Relaxed crystal structures

NbOBr3 (P-421m), relaxed in r2SCAN+rVV10:
{"group": "P-42_1m", "cell": {"a": 11.576, "c": 3.884}, "sites": [["Nb", "4e", 0.1255, 0.6255, 0.2958], ["O", "4e", 0.1153, 0.6153, 0.7541], ["Br", "4e", 0.3933, 0.8933, 0.762], ["Br", "8f", 0.3346, 0.6058, 0.2466]]}

Li3AuO (Pm-3m), relaxed in r2SCAN+rVV10:
{"group": "Pm-3m", "cell": {"a": 3.905}, "sites": [["Au", "1a", 0, 0, 0], ["O", "1b", 0.5, 0.5, 0.5], ["Li", "3c", 0, 0.5, 0.5]]}

Cu3OCl (P213), relaxed in r2SCAN+rVV10:
{"group": "P2_13", "cell": {"a": 6.679}, "sites": [["O", "4a", 0.1857, 0.1857, 0.1857], ["Cl", "4a", 0.8762, 0.8762, 0.8762], ["Cu", "12b", 0.9412, 0.1264, 0.2942]]}

SiOSe3 (P31), relaxed in r2SCAN+rVV10:
{"group": "P3_1", "cell": {"a": 7.983, "c": 7.287}, "sites": [["Si", "3a", 0.1525, 0.1014, 0.1667], ["O", "3a", 0.9878, 0.9297, 0.0413], ["Se", "3a", 0.4258, 0.0804, 0.1613], ["Se", "3a", 0.1835, 0.7801, 0.7454], ["Se", "3a", 0.4294, 0.0895, 0.8357]]}

SiOS3 (P31), relaxed in r2SCAN+rVV10:
{"group": "P3_1", "cell": {"a": 7.336, "c": 7.593}, "sites": [["Si", "3a", 0.1509, 0.0925, 0.1667], ["O", "3a", 0.9653, 0.9353, 0.0333], ["S", "3a", 0.4142, 0.0466, 0.1418], ["S", "3a", 0.174, 0.7604, 0.7862], ["S", "3a", 0.4169, 0.0506, 0.8671]]}

SiOS3 (P31), relaxed in r2SCAN:
{"group": "P3_1", "cell": {"a": 7.668, "c": 7.619}, "sites": [["Si", "3a", 0.1445, 0.0925, 0.1667], ["O", "3a", 0.9706, 0.94, 0.0319], ["S", "3a", 0.4014, 0.0559, 0.1435], ["S", "3a", 0.177, 0.7792, 0.7881], ["S", "3a", 0.4045, 0.0595, 0.8699]]}

SiOS3 (I-4), relaxed in r2SCAN+rVV10:
{"group": "I-4", "cell": {"a": 10.458, "c": 7.635}, "sites": [["Si", "8g", 0.0712, 0.1994, -0.033], ["O", "8g", 0.162, 0.0752, 0.9861], ["S", "8g", 0.1229, 0.3469, 0.1455], ["S", "8g", 0.0895, 0.2783, 0.7087], ["S", "8g", 0.187, 0.139, 0.5708]]}

SiOS3 (P31), relaxed in r2SCAN+rVV10:
{"group": "P3_1", "cell": {"a": 7.165, "c": 7.839}, "sites": [["Si", "3a", 0.1548, 0.0615, 0.8333], ["O", "3a", 0.0521, 1.0189, 0.023], ["S", "3a", 0.3457, 0.9116, 0.79], ["S", "3a", 0.6, 0.9478, 0.1385], ["S", "3a", 0.6253, 0.1229, 0.9143]]}

SiOS3 (R-3), relaxed in r2SCAN+rVV10:
{"group": "R-3", "cell": {"a": 10.695, "c": 19.798}, "sites": [["Si", "18f", 0.574, 0.1463, 0.0099], ["O", "18f", 0.7473, 0.4958, 0.015], ["S", "18f", 0.4918, -0.0239, 0.0813], ["S", "18f", 0.1953, 0.1366, 0.1252], ["S", "18f", 0.0593, 0.1972, 0.0809]]}

SiOS3 (P1), relaxed in r2SCAN+rVV10:
{"group": "P1", "cell": {"a": 7.232, "b": 6.288, "c": 11.247, "alpha": 93.34, "beta": 70.8, "gamma": 84.59}, "sites": [["Si", "1a", 0.306, 0, 0.01], ["Si", "1a", 0.6714, 0.0442, 1.0154], ["Si", "1a", -0.0531, 0.3328, 0.0601], ["Si", "1a", 0.0293, 0.7117, 0.9666], ["O", "1a", 0.1034, 0.1556, 0.087], ["O", "1a", 0.8746, 0.889, 0.9379], ["O", "1a", 0.239, 0.81, -0.0667], ["O", "1a", 0.7374, 0.2338, 0.0928], ["S", "1a", 0.4483, 0.88, 0.1338], ["S", "1a", 0.5284, 0.1655, 0.8922], ["S", "1a", 0.9244, 0.6353, 0.1588], ["S", "1a", 0.0515, 0.409, 0.8678], ["S", "1a", 0.8522, 0.1782, 0.5247], ["S", "1a", 0.8927, 0.4872, 0.5699], ["S", "1a", 0.6413, 0.634, 0.707], ["S", "1a", 0.5022, 0.8407, 0.619], ["S", "1a", 0.2802, 0.6979, 0.5841], ["S", "1a", 0.3865, 0.5379, 0.4051], ["S", "1a", 0.4643, 0.2209, 0.4207], ["S", "1a", 0.7666, 0.1699, 0.3676]]}
